Relaxed structures from a DFT study of a vacancy of O next to a vacancy of O in InGaZnO4 (P2/m)

They can include metastable forms and reference structures, such as a clean host or a free molecule. Learned potentials proposed many of the starting structures, and made any amorphous part.

A periodic cell (Ga24In24O94Zn24), relaxed in HSE06:
166
Lattice="-6.6269 -7.6318 8.5523 -6.6422 7.5823 -8.6074 -3.3892 -9.5682 -8.6349" pbc="T T T"
O -9.924 -1.788 -14.991
Ga -8.366 -2.871 -14.748
O -13.316 -5.787 -12.865
O -6.709 -5.777 -12.793
O -8.385 -2.905 -12.796
O -10.003 -5.781 -12.684
O -11.63 -2.908 -12.684
O -10.002 -0.064 -12.657
O -8.321 2.773 -12.658
In -11.68 -4.84 -11.691
In -8.359 -4.826 -11.686
In -6.695 -1.957 -11.681
In -10.01 -1.984 -11.605
In -8.33 0.9 -11.56
O -11.726 -6.772 -10.695
O -6.718 -3.879 -10.675
O -8.342 -1.045 -10.625
O -8.354 -6.733 -10.549
O -10.013 -3.9 -10.548
Zn -11.746 -6.753 -8.701
Zn -4.862 -6.793 -8.655
Zn -6.671 -3.893 -8.687
Ga -13.385 -9.574 -8.643
Ga -6.69 -9.567 -8.613
Ga -8.348 -6.74 -8.601
Ga -10.028 -3.903 -8.6
Zn -8.327 -1.031 -8.641
Ga -5.022 -1.019 -8.593
Ga -6.663 1.859 -8.573
Ga -8.293 4.758 -8.583
O -13.535 -7.684 -8.388
O -6.697 -7.681 -8.412
O -8.402 -4.856 -8.399
O -10.06 -2.019 -8.414
O -6.705 3.744 -8.38
O -9.985 -7.634 -8.319
O -11.636 -4.815 -8.318
O -4.968 -4.828 -8.307
O -6.611 -1.955 -8.276
O -8.265 0.925 -8.293
O -13.392 -9.578 -6.475
O -6.724 -9.591 -6.464
O -8.375 -6.772 -6.463
O -10.057 -3.918 -6.455
O -11.711 -1.08 -6.477
O -9.958 -9.551 -6.382
O -11.663 -6.725 -6.37
O -4.825 -6.722 -6.393
O -13.313 -3.913 -6.357
O -3.372 -3.911 -6.426
O -5.036 -1.026 -6.423
O -6.69 1.849 -6.434
O -9.897 1.902 -6.356
O -8.319 4.756 -6.442
O -6.588 -3.85 -6.329
O -8.257 -0.979 -6.348
O -4.925 4.808 -6.304
Ga -8.332 -10.503 -6.181
Ga -10.012 -7.666 -6.181
Ga -11.67 -4.839 -6.169
Zn -11.689 -10.513 -6.095
Zn -4.981 -10.44 -6.072
Zn -6.614 -7.654 -6.08
Zn -13.498 -7.614 -6.127
Zn -8.329 -4.825 -6.079
Ga -4.975 -4.832 -6.139
Zn -9.986 -1.975 -6.064
Ga -6.635 -1.959 -6.137
Ga -8.286 0.912 -6.147
Zn -3.335 -1.969 -6.036
Zn -4.986 0.915 -6.034
Zn -6.635 3.795 -6.041
Ga -3.094 -7.488 -5.922
O -10.018 -13.361 -4.157
O -8.347 -10.507 -4.234
O -10.006 -7.673 -4.233
O -11.651 -4.823 -4.222
O -5.005 -4.829 -4.189
O -13.302 -1.976 -4.225
O -6.659 -1.945 -4.192
O -8.292 0.904 -4.205
O -11.642 -10.528 -4.106
O -13.33 -7.657 -4.117
O -6.634 -7.634 -4.087
O -8.306 -4.792 -4.089
O -9.95 -1.936 -4.081
O -11.591 0.886 -4.138
O -3.312 -1.922 -4.048
O -4.962 0.943 -4.046
In -8.35 -12.422 -3.177
In -11.665 -12.449 -3.1
In -10.001 -9.58 -3.096
In -6.68 -9.566 -3.09
In -11.654 -6.729 -3.121
In -8.335 -6.714 -3.106
In -13.302 -3.874 -3.117
In -9.983 -3.859 -3.087
In -6.66 -3.847 -3.084
In -3.34 -3.838 -3.062
In -11.631 -1 -3.085
In -8.31 -0.991 -3.063
In -4.988 -0.979 -3.06
In -9.946 1.859 -3.147
In -5.024 -6.697 -3
In -1.669 -0.965 -3.03
In -6.636 1.876 -3.041
In -3.317 1.891 -3.026
O -11.657 -14.381 -2.113
O -8.358 -14.342 -2.125
O -6.729 -11.499 -2.097
O -8.357 -8.626 -2.098
O -10.008 -5.781 -2.101
O -11.658 -2.916 -2.099
O -5.02 -2.902 -2.066
O -6.665 -0.046 -2.058
O -9.975 -11.501 -1.985
O -11.651 -8.629 -1.988
O -13.28 -5.765 -1.967
O -3.379 -5.724 -2.009
O -8.312 -2.893 -1.955
O -9.965 -0.009 -1.958
O -5.044 -8.619 -1.917
O -6.679 -5.742 -1.941
O -1.669 -2.863 -1.922
O -3.32 -0.015 -1.925
Ga -8.623 -14.5 -0.252
Zn -9.986 -16.984 -0.11
Zn -6.737 -11.549 -0.103
Zn -8.335 -8.633 -0.106
Zn -9.985 -5.754 -0.113
Zn -11.635 -2.869 -0.111
Zn -4.985 -2.863 -0.083
Zn -6.642 -0.013 -0.068
Ga -9.994 -11.536 -0.034
Ga -5.05 -8.644 0.024
Ga -6.684 -5.75 0
Zn -3.34 -5.718 -0.03
Ga -8.336 -2.88 -0.01
O -8.436 -12.619 0.209
O -10.046 -9.646 0.157
O -11.688 -6.768 0.17
O -5.073 -6.74 0.21
O -6.713 -3.859 0.202
O -8.383 -0.988 0.182
O -1.658 -0.925 0.21
O -6.651 -9.594 0.296
O -8.281 -6.688 0.287
O -9.935 -3.812 0.276
O -3.26 -3.758 0.33
O -11.599 -0.927 0.279
O -4.914 -0.92 0.309
O -6.706 -5.763 2.147
O -8.36 -2.883 2.129
O -8.266 -8.583 2.234
O -9.909 -5.702 2.236
O -4.91 -2.819 2.267
Ga -6.677 -9.596 2.437
Ga -8.307 -6.697 2.427
Ga -9.949 -3.819 2.446
Ga -3.279 -3.776 2.437
Zn -8.359 -12.636 2.489
Zn -4.989 -6.702 2.49
Zn -6.644 -3.807 2.494
O -8.317 -6.705 4.372
In -6.641 -5.738 5.413
O -6.649 -7.611 6.511

A periodic cell (Ga24In24O94Zn24, charge +1, net moment 1 μB), relaxed in HSE06:
166
Lattice="-6.6269 -7.6318 8.5523 -6.6422 7.5823 -8.6074 -3.3892 -9.5682 -8.6349" pbc="T T T"
Zn -10.038 -1.996 -17.133
O -9.952 -1.951 -14.963
Ga -8.337 -2.922 -14.682
O -13.321 -5.791 -12.821
O -6.703 -5.779 -12.797
O -8.355 -2.915 -12.771
O -9.997 -0.084 -12.789
O -9.992 -5.759 -12.685
O -11.636 -2.908 -12.669
O -8.315 2.803 -12.667
In -11.659 -4.824 -11.67
In -8.347 -4.83 -11.66
In -8.328 0.892 -11.663
In -9.998 -1.97 -11.641
In -6.674 -1.966 -11.644
O -11.671 -6.74 -10.683
O -6.695 -3.894 -10.667
O -8.356 -1.017 -10.652
O -8.347 -6.732 -10.557
O -9.999 -3.867 -10.542
Ga -14.989 -6.766 -8.65
Zn -11.662 -6.733 -8.694
Zn -5.036 -6.728 -8.708
Zn -6.688 -3.865 -8.682
Zn -8.342 -0.998 -8.664
Ga -13.352 -9.607 -8.648
Ga -6.722 -9.593 -8.628
Ga -8.368 -6.734 -8.613
Ga -10.02 -3.873 -8.597
Ga -5.035 -1.002 -8.592
Ga -6.682 1.856 -8.585
O -13.377 -7.729 -8.435
O -6.754 -7.712 -8.416
O -8.41 -4.852 -8.409
O -10.074 -1.981 -8.405
O -6.712 3.739 -8.397
O -9.963 -7.662 -8.314
O -11.62 -4.795 -8.31
O -4.98 -4.796 -8.3
O -6.636 -1.925 -8.297
O -8.299 0.949 -8.273
O -13.39 -9.638 -6.502
O -6.723 -9.622 -6.482
O -15.035 -6.786 -6.505
O -8.386 -6.748 -6.458
O -10.042 -3.877 -6.455
O -8.349 4.71 -6.451
O -9.95 -9.554 -6.366
O -11.599 -6.691 -6.357
O -3.402 -3.877 -6.444
O -13.253 -3.835 -6.358
O -11.701 -1.016 -6.38
O -5.059 -1.011 -6.441
O -6.706 1.852 -6.432
O -4.948 -6.691 -6.35
O -6.612 -3.821 -6.345
O -8.268 -0.961 -6.338
O -9.942 1.878 -6.254
O -4.92 4.788 -6.317
Ga -8.339 -10.529 -6.17
Ga -9.987 -7.67 -6.163
Ga -11.639 -4.808 -6.154
Ga -5.002 -4.8 -6.157
Zn -11.667 -10.548 -6.095
Zn -13.313 -7.693 -6.097
Zn -6.68 -7.675 -6.09
Ga -3.349 -7.644 -6.095
Zn -8.333 -4.808 -6.073
Ga -6.654 -1.938 -6.141
Zn -3.36 -1.94 -6.06
Ga -8.3 0.92 -6.126
Zn -5.04 -10.527 -6.021
Zn -9.986 -1.945 -6.047
Zn -4.996 0.926 -6.043
Zn -6.638 3.787 -6.036
O -8.345 -10.532 -4.224
O -10.004 -7.677 -4.219
O -11.653 -4.808 -4.21
O -5.023 -4.806 -4.212
O -6.675 -1.94 -4.197
O -8.299 0.923 -4.185
O -9.965 -13.454 -4.089
O -11.638 -10.546 -4.109
O -13.289 -7.684 -4.111
O -6.666 -7.656 -4.102
O -8.327 -4.779 -4.087
O -9.995 -1.886 -4.063
O -3.351 -1.933 -4.071
O -4.965 0.937 -4.057
In -11.648 -12.477 -3.119
In -8.345 -12.438 -3.105
In -10 -9.584 -3.102
In -6.694 -9.564 -3.091
In -11.649 -6.72 -3.1
In -8.348 -6.707 -3.111
In -5.024 -6.703 -3.114
In -13.304 -3.866 -3.098
In -10.001 -3.827 -3.083
In -6.675 -3.843 -3.094
In -3.363 -3.849 -3.084
In -8.315 -0.986 -3.069
In -5.012 -0.986 -3.065
In -1.727 -0.995 -3.071
In -11.677 -0.905 -3.096
In -6.62 1.882 -3.055
In -3.318 1.882 -3.05
In -9.906 1.891 -3.049
O -11.654 -14.418 -2.139
O -6.707 -11.476 -2.087
O -8.359 -8.621 -2.091
O -10.011 -5.759 -2.093
O -3.386 -5.764 -2.085
O -11.684 -2.85 -2.113
O -5.03 -2.914 -2.069
O -6.668 -0.041 -2.062
O -8.307 -14.347 -1.998
O -9.996 -11.496 -1.992
O -11.645 -8.627 -1.984
O -5.025 -8.589 -1.965
O -13.304 -5.772 -1.978
O -6.667 -5.757 -1.984
O -8.319 -2.894 -1.958
O -9.941 0 -1.966
O -1.701 -2.882 -1.934
O -3.334 -0.028 -1.935
Zn -6.683 -11.465 -0.101
Zn -8.336 -8.612 -0.105
Ga -5.031 -8.611 -0.052
Zn -9.982 -5.757 -0.107
Ga -6.685 -5.75 -0.073
Zn -3.34 -5.728 -0.127
Zn -11.626 -2.898 -0.126
Zn -4.995 -2.892 -0.084
Zn -6.637 -0.03 -0.077
Ga -10.009 -11.497 -0.048
Ga -8.323 -2.904 -0.013
Ga -1.684 -2.883 0.01
O -1.691 -0.983 0.134
O -9.948 -15.289 0.178
O -8.396 -12.469 0.155
O -10.05 -9.613 0.155
O -11.699 -6.75 0.164
O -5.07 -6.722 0.208
O -6.713 -3.893 0.197
O -11.576 -0.952 0.199
O -8.359 -1.022 0.188
O -6.614 -9.519 0.303
O -8.259 -6.666 0.3
O -9.927 -3.818 0.285
O -3.284 -3.815 0.332
O -4.927 -0.956 0.313
O -8.332 -2.919 2.148
O -8.271 -8.576 2.233
O -6.683 -5.784 2.234
O -9.901 -5.714 2.244
O -4.921 -2.844 2.277
Ga -6.66 -9.538 2.448
Ga -8.297 -6.697 2.446
Zn -4.984 -6.677 2.378
Ga -9.937 -3.833 2.445
Zn -8.324 -12.422 2.506
Ga -3.307 -3.804 2.477
Zn -6.634 -3.838 2.559
O -6.7 -9.54 4.403
O -8.318 -6.736 4.399
In -6.583 -5.831 5.529

A periodic cell (Ga24In24O94Zn24, charge +2), relaxed in HSE06:
166
Lattice="-6.6269 -7.6318 8.5523 -6.6422 7.5823 -8.6074 -3.3892 -9.5682 -8.6349" pbc="T T T"
Zn -10.022 -2.003 -17.039
O -9.916 -1.975 -14.959
Ga -8.331 -2.929 -14.551
O -13.302 -5.801 -12.798
O -6.709 -5.771 -12.794
O -9.983 -0.103 -12.796
O -9.968 -5.739 -12.686
O -11.617 -2.889 -12.657
O -8.346 -2.913 -12.697
O -8.329 2.794 -12.669
In -11.632 -4.796 -11.665
In -8.325 0.886 -11.667
In -8.336 -4.836 -11.611
In -10 -1.956 -11.585
In -6.661 -1.956 -11.589
O -11.586 -6.685 -10.637
O -6.681 -3.897 -10.641
O -8.352 -1 -10.627
O -8.332 -6.74 -10.543
O -9.991 -3.858 -10.517
Ga -14.985 -6.776 -8.672
Zn -5.025 -6.738 -8.731
Zn -6.688 -3.865 -8.658
Zn -11.644 -6.721 -8.645
Ga -8.359 -6.744 -8.598
Ga -10.023 -3.863 -8.571
Zn -8.352 -0.981 -8.64
Ga -5.036 -0.989 -8.578
Ga -6.684 1.864 -8.58
O -13.369 -7.729 -8.472
O -6.742 -7.728 -8.43
O -8.414 -4.857 -8.398
O -10.085 -1.966 -8.407
O -6.72 3.747 -8.398
O -9.951 -7.676 -8.301
O -11.628 -4.778 -8.284
O -4.978 -4.81 -8.305
O -6.644 -1.915 -8.295
O -8.309 0.969 -8.254
O -13.443 -9.661 -6.553
O -6.713 -9.641 -6.5
O -15.019 -6.791 -6.514
O -8.377 -6.758 -6.459
O -3.394 -3.895 -6.47
O -5.07 -0.997 -6.453
O -9.955 -9.571 -6.37
O -11.603 -6.7 -6.373
O -10.044 -3.863 -6.45
O -6.608 -3.816 -6.356
O -11.707 -1.009 -6.38
O -6.704 1.863 -6.424
O -8.354 4.714 -6.446
O -4.937 -6.707 -6.347
O -13.259 -3.822 -6.331
O -8.28 -0.945 -6.324
O -4.916 4.827 -6.35
Ga -8.338 -10.537 -6.174
Ga -9.986 -7.683 -6.176
Ga -11.644 -4.806 -6.155
Ga -4.999 -4.81 -6.183
Ga -6.663 -1.929 -6.157
O -9.965 1.874 -6.218
Zn -11.684 -10.543 -6.099
Zn -13.312 -7.707 -6.093
Zn -6.67 -7.692 -6.114
Ga -3.332 -7.643 -6.1
Zn -8.334 -4.808 -6.097
Zn -3.378 -1.952 -6.109
Ga -8.306 0.939 -6.117
Zn -5.041 -10.534 -5.999
Zn -9.997 -1.935 -6.024
Zn -4.991 0.935 -6.039
Zn -6.637 3.8 -6.037
O -8.337 -10.526 -4.226
O -10.015 -7.685 -4.233
O -11.654 -4.825 -4.215
O -5.031 -4.815 -4.237
O -6.69 -1.933 -4.211
O -8.305 0.964 -4.173
O -9.959 -13.396 -4.085
O -11.656 -10.531 -4.111
O -13.286 -7.7 -4.11
O -6.67 -7.673 -4.127
O -8.341 -4.776 -4.113
O -3.436 -1.988 -4.117
O -4.959 0.93 -4.052
O -10.016 -1.873 -4.039
In -8.361 -6.717 -3.165
In -5.022 -6.717 -3.169
In -1.825 -1.067 -3.174
In -11.65 -12.464 -3.114
In -8.335 -12.422 -3.093
In -10 -9.583 -3.109
In -6.697 -9.559 -3.087
In -11.649 -6.722 -3.093
In -13.314 -3.883 -3.109
In -3.39 -3.877 -3.089
In -9.999 -3.841 -3.088
In -6.686 -3.837 -3.143
In -8.313 -0.979 -3.087
In -5.037 -0.996 -3.058
In -6.595 1.892 -3.061
In -11.667 -0.942 -2.978
In -3.32 1.875 -3.033
In -9.808 1.963 -2.945
O -11.633 -14.432 -2.162
O -6.693 -11.467 -2.086
O -8.363 -8.605 -2.092
O -9.993 -5.774 -2.091
O -6.676 -5.76 -2.057
O -3.405 -5.784 -2.097
O -11.69 -2.909 -2.117
O -5.054 -2.934 -2.069
O -6.673 -0.035 -2.067
O -8.288 -14.364 -2.038
O -9.994 -11.48 -1.987
O -11.634 -8.62 -1.969
O -5.039 -8.57 -1.958
O -13.312 -5.779 -1.976
O -8.313 -2.902 -1.96
O -1.72 -2.872 -1.957
O -9.903 0.057 -2.022
O -3.327 -0.069 -1.947
Ga -6.691 -5.744 -0.203
Zn -6.688 -11.458 -0.098
Zn -8.337 -8.598 -0.109
Zn -9.965 -5.762 -0.103
Zn -3.339 -5.722 -0.148
Zn -11.625 -2.901 -0.116
Zn -4.996 -2.905 -0.083
O -11.594 -0.934 -0.113
Zn -6.641 -0.04 -0.08
Ga -10.005 -11.499 -0.047
Ga -5.048 -8.612 -0.046
Ga -8.326 -2.908 -0.014
Ga -1.687 -2.878 -0.004
Ga -9.973 -0.038 -0.043
Ga -3.327 -0.044 -0.003
O -8.39 -12.482 0.129
O -1.667 -0.979 0.099
O -9.942 -15.295 0.178
O -10.046 -9.605 0.171
O -11.694 -6.734 0.168
O -5.106 -6.698 0.204
O -6.716 -3.932 0.23
O -8.374 -1.023 0.169
O -6.63 -9.513 0.312
O -9.928 -3.826 0.293
O -3.278 -3.819 0.327
O -4.928 -0.968 0.304
O -8.206 -6.644 0.351
O -8.331 -2.91 2.14
O -8.279 -8.575 2.27
Zn -5 -6.669 2.285
O -9.886 -5.714 2.264
O -4.912 -2.852 2.279
Ga -9.933 -3.828 2.447
Zn -8.319 -12.428 2.503
Ga -6.664 -9.529 2.47
Ga -8.286 -6.699 2.476
O -6.666 -5.803 2.544
Zn -6.634 -3.835 2.549
Ga -3.304 -3.809 2.492
O -6.718 -9.523 4.444
O -8.357 -6.793 4.455
In -6.592 -5.795 5.412

A periodic cell (Ga24In24O94Zn24, charge +3, net moment 1 μB), relaxed in HSE06:
166
Lattice="-6.6269 -7.6318 8.5523 -6.6422 7.5823 -8.6074 -3.3892 -9.5682 -8.6349" pbc="T T T"
O -9.968 -1.935 -14.945
Ga -8.362 -2.916 -14.756
O -13.35 -5.818 -12.847
O -10.039 -5.805 -12.772
O -6.691 -5.805 -12.842
O -8.394 -2.93 -12.797
O -10.002 -0.055 -12.809
O -11.665 -2.944 -12.701
O -8.315 2.828 -12.67
In -8.398 -4.859 -11.817
In -11.686 -4.856 -11.726
In -10.059 -1.988 -11.692
In -8.358 0.903 -11.681
In -6.835 -2.051 -11.529
O -11.693 -6.796 -10.764
O -8.383 -6.759 -10.701
O -6.797 -4.021 -10.681
O -8.478 -1.002 -10.689
O -10.011 -3.943 -10.556
O -6.476 -1.856 -9.032
Ga -8.342 -6.705 -8.879
Zn -11.714 -6.742 -8.832
Zn -6.679 -3.849 -8.697
Zn -8.314 -1.03 -8.711
Ga -13.36 -9.599 -8.637
Ga -14.992 -6.761 -8.643
Zn -5.046 -6.705 -8.648
Ga -10.022 -3.921 -8.617
Ga -11.663 -1.044 -8.619
Ga -6.668 1.841 -8.617
Ga -6.743 -9.559 -8.549
O -13.364 -7.72 -8.408
O -10.04 -2.038 -8.409
Ga -5.019 -1.013 -8.351
O -6.706 3.726 -8.389
O -9.907 -7.592 -8.3
O -6.851 -7.639 -8.294
O -11.615 -4.876 -8.276
O -8.401 -4.938 -8.312
O -4.983 -4.76 -8.297
O -8.264 0.911 -8.305
O -10.039 -3.913 -6.457
O -3.406 -3.796 -6.479
O -11.694 -1.058 -6.49
O -5.115 -1.08 -6.455
O -8.17 -1.033 -6.46
O -6.644 1.788 -6.494
O -8.348 4.697 -6.451
O -13.382 -9.623 -6.447
O -6.757 -9.584 -6.45
Ga -10.002 -7.66 -6.404
O -14.998 -6.775 -6.439
O -13.245 -3.839 -6.381
O -6.621 -3.735 -6.442
O -9.892 1.868 -6.351
O -4.981 -6.634 -6.345
O -4.914 4.768 -6.306
O -9.99 -9.495 -6.167
Ga -11.641 -4.821 -6.16
Ga -8.278 0.886 -6.206
Ga -8.354 -10.514 -6.137
Zn -5.036 -10.516 -6.08
Ga -3.358 -7.629 -6.136
O -11.577 -6.74 -6.132
Zn -8.343 -4.823 -6.058
Ga -4.999 -4.752 -6.137
Zn -9.975 -1.967 -6.106
Zn -6.637 3.765 -6.128
Zn -11.709 -10.528 -6.005
Zn -13.325 -7.716 -6.021
Zn -6.707 -7.643 -6.043
Zn -4.966 0.928 -6.005
Ga -6.679 -1.967 -5.875
Zn -3.308 -1.931 -5.923
O -8.545 -6.817 -5.722
O -8.302 0.853 -4.261
O -8.342 -10.552 -4.199
O -11.652 -4.779 -4.215
O -5.011 -4.73 -4.198
O -13.312 -1.945 -4.224
O -10.016 -13.387 -4.097
O -6.543 -7.671 -4.066
O -8.225 -4.651 -4.073
O -9.93 -1.903 -4.116
O -6.638 -1.914 -4.054
O -11.616 0.91 -4.106
O -4.951 0.881 -4.065
O -11.702 -10.456 -3.953
O -13.232 -7.77 -3.966
O -3.328 -1.877 -3.99
In -8.186 -6.622 -3.225
In -6.667 1.846 -3.192
In -11.691 -12.492 -3.082
In -8.336 -12.478 -3.097
In -9.956 -9.679 -3.078
In -6.663 -9.576 -3.073
In -4.963 -6.685 -3.062
In -11.692 -6.626 -3.125
In -13.312 -3.827 -3.105
In -9.957 -3.813 -3.12
In -11.63 -0.997 -3.106
In -9.966 1.843 -3.135
In -3.294 1.871 -3.116
In -3.336 -3.817 -3.029
In -8.338 -0.975 -3.004
In -1.666 -0.947 -2.985
In -6.623 -3.814 -2.938
In -4.965 -0.95 -2.928
O -8.416 -8.534 -2.237
O -9.946 -5.849 -2.249
O -11.719 -14.401 -2.086
O -6.706 -11.5 -2.085
O -3.357 -5.728 -2.054
O -11.632 -2.917 -2.105
O -6.681 0.015 -2.054
O -8.337 -14.36 -1.979
O -9.996 -11.526 -1.987
O -13.306 -5.753 -2.003
O -6.627 -5.743 -1.957
O -4.982 -2.867 -1.983
O -9.972 -0.02 -1.95
O -5.019 -8.617 -1.946
O -8.331 -2.868 -1.913
O -1.671 -2.855 -1.907
O -3.33 0.043 -1.859
Zn -8.323 -8.589 -0.182
Zn -9.939 -5.777 -0.197
Zn -6.677 -11.479 -0.093
O -10.072 -9.564 -0.07
Zn -3.343 -5.739 -0.067
Zn -11.615 -2.899 -0.119
Zn -6.666 -0.033 -0.115
Ga -10.007 -11.483 -0.042
O -11.659 -6.809 -0.035
Ga -6.659 -5.757 0.001
Ga -8.323 -2.884 0.027
Zn -4.995 -2.869 0.008
Ga -1.688 -2.865 0.037
O -8.403 -12.466 0.179
O -6.651 -9.529 0.237
O -8.266 -6.681 0.245
O -5.053 -6.737 0.19
O -6.718 -3.872 0.186
O -8.352 -0.985 0.213
O -1.74 -0.973 0.232
O -9.954 -15.246 0.288
O -9.914 -3.858 0.279
O -3.284 -3.802 0.332
O -11.557 -0.965 0.303
O -4.988 -0.893 0.375
O -6.702 -5.771 2.13
O -8.284 -8.585 2.206
O -9.907 -5.751 2.22
O -8.345 -2.878 2.154
O -4.926 -2.83 2.269
Ga -6.657 -9.543 2.441
Ga -8.288 -6.705 2.435
Ga -9.936 -3.852 2.406
Zn -8.329 -12.407 2.498
Zn -4.984 -6.695 2.513
Ga -3.302 -3.821 2.451
Zn -6.644 -3.837 2.552
O -8.287 -6.716 4.383
In -6.629 -5.739 5.538
O -6.643 -7.646 6.539
Zn -6.632 -7.624 8.527

A periodic cell (Ga24In24O94Zn24, charge +4), relaxed in HSE06:
166
Lattice="-6.6269 -7.6318 8.5523 -6.6422 7.5823 -8.6074 -3.3892 -9.5682 -8.6349" pbc="T T T"
O -9.863 -2.024 -15.012
Ga -8.365 -2.947 -14.47
O -9.977 -0.13 -12.85
O -6.734 -5.739 -12.663
O -11.617 -2.909 -12.743
O -8.412 2.692 -12.728
O -9.959 -5.731 -12.64
O -8.333 -2.97 -12.646
In -11.661 -4.775 -11.692
In -10.016 -1.978 -11.679
In -8.38 0.833 -11.652
In -8.376 -4.837 -11.455
In -6.67 -1.963 -11.515
O -11.721 -6.721 -10.738
O -6.71 -3.872 -10.551
O -8.406 -1.045 -10.618
O -8.39 -6.763 -10.494
O -10.055 -3.829 -10.491
Ga -14.985 -6.786 -8.708
Zn -11.698 -6.733 -8.745
Zn -5.028 -6.746 -8.653
Zn -8.361 -1 -8.663
Ga -6.72 -9.598 -8.607
O -13.38 -7.825 -8.637
Ga -10.055 -3.88 -8.557
Zn -6.696 -3.874 -8.57
Ga -6.679 1.865 -8.593
Ga -8.301 4.708 -8.618
Ga -8.403 -6.748 -8.544
Ga -5.016 -0.982 -8.533
O -6.641 3.762 -8.505
Ga -13.387 -9.643 -8.354
O -6.771 -7.712 -8.395
O -8.453 -4.85 -8.395
O -10.032 -7.654 -8.281
O -11.635 -4.818 -8.261
O -4.959 -4.798 -8.29
O -10.124 -1.957 -8.296
O -6.661 -1.891 -8.23
O -8.277 0.926 -8.239
O -14.968 -6.847 -6.564
O -6.731 -9.64 -6.492
O -8.416 -6.762 -6.452
O -3.389 -3.872 -6.454
O -8.294 4.697 -6.511
O -13.436 -9.674 -6.448
O -10.017 -9.578 -6.388
O -4.919 -6.719 -6.371
O -10.047 -3.872 -6.37
O -6.611 -3.849 -6.359
O -5.031 -0.984 -6.449
O -6.724 1.876 -6.389
O -4.872 4.803 -6.361
O -13.252 -3.875 -6.28
O -9.898 1.931 -6.298
Ga -8.368 -10.521 -6.208
Ga -3.312 -7.701 -6.198
O -11.631 -6.668 -6.238
Ga -4.978 -4.823 -6.182
Ga -6.625 -1.947 -6.173
O -8.301 -0.977 -6.168
Zn -5.003 -10.521 -6.128
Ga -10.021 -7.686 -6.141
Zn -6.675 -7.683 -6.126
Ga -11.636 -4.795 -6.077
Zn -10.005 -1.948 -6.129
Ga -8.316 0.929 -6.138
Zn -11.655 -10.591 -5.986
Zn -13.312 -7.668 -5.975
Zn -8.332 -4.829 -6.021
Zn -3.336 -1.934 -6.045
Zn -4.995 0.955 -6.042
Zn -6.658 3.781 -5.958
O -11.718 -1.036 -5.898
O -6.678 -13.225 -4.297
O -8.383 -10.502 -4.258
O -6.565 -1.979 -4.251
O -10.009 -7.702 -4.203
O -4.988 -4.832 -4.236
O -10.054 -13.313 -4.147
O -6.652 -7.659 -4.14
O -3.326 -1.936 -4.063
O -8.393 0.888 -4.121
O -4.959 0.967 -4.058
O -11.545 1.09 -4.101
O -11.677 -10.537 -4.047
O -13.291 -7.714 -4.036
O -8.285 -4.81 -4.043
O -11.61 -4.677 -4.017
O -10.079 -1.921 -3.589
In -11.837 -0.899 -3.63
In -6.698 -9.58 -3.191
In -5.003 -6.72 -3.169
In -13.463 -4.005 -3.204
In -8.166 -1.06 -3.232
In -9.946 2.094 -3.24
In -8.377 -12.371 -3.139
In -9.999 -9.567 -3.058
In -8.3 -6.76 -3.098
In -11.638 -6.737 -3.065
In -6.577 -3.901 -3.103
In -3.366 -3.864 -3.076
In -4.969 -0.981 -3.064
In -11.662 -12.424 -2.986
In -1.736 -0.972 -3.039
In -6.632 1.888 -3.047
In -3.333 1.878 -2.977
In -9.826 -3.923 -2.847
O -11.692 -14.374 -2.089
O -6.707 -11.445 -2.103
O -8.306 -8.66 -2.078
O -9.97 -5.889 -2.078
O -3.401 -5.798 -2.063
O -4.987 -2.909 -2.068
O -6.679 -0.04 -2.105
O -8.34 -14.286 -2.044
O -9.982 -11.466 -1.957
O -5.029 -8.609 -2.033
O -13.334 -5.79 -1.988
O -1.673 -2.927 -1.951
O -8.097 -2.849 -2.036
O -11.645 -8.626 -1.92
O -6.618 -5.799 -1.947
O -3.335 -0.023 -1.921
O -9.989 -3.744 -0.413
O -11.469 -0.985 -0.265
Zn -13.22 -0.077 -0.27
Ga -5.029 -8.597 -0.192
Zn -6.67 -11.472 -0.128
Zn -8.314 -8.613 -0.097
Zn -9.985 -5.737 -0.084
Zn -3.342 -5.736 -0.097
Ga -8.339 -2.872 -0.112
Zn -5.011 -2.874 -0.09
Zn -6.667 -0.012 -0.104
Ga -9.988 -11.485 -0.012
Ga -6.683 -5.755 -0.019
O -8.424 -0.98 0.008
Zn -11.609 -2.862 0.132
O -1.679 -0.981 0.142
O -9.927 -15.323 0.204
O -8.367 -12.481 0.172
O -10.024 -9.599 0.178
O -11.707 -6.718 0.188
O -6.75 -3.868 0.195
O -5.059 -6.788 0.284
O -8.281 -6.676 0.313
O -3.275 -3.798 0.304
O -4.959 -0.925 0.295
O -6.533 -9.51 0.396
O -8.483 -2.902 2.01
O -6.704 -5.736 2.148
O -9.917 -5.593 2.154
O -4.946 -2.831 2.22
O -8.246 -8.56 2.26
Zn -8.337 -12.477 2.434
Ga -6.677 -9.579 2.421
Ga -8.305 -6.664 2.424
Zn -4.983 -6.618 2.447
Ga -3.301 -3.756 2.385
Zn -6.681 -3.795 2.485
Ga -9.941 -3.816 2.693
O -6.794 -9.706 4.439
O -8.346 -6.659 4.359
In -6.665 -5.662 5.476
O -6.632 -7.656 6.328
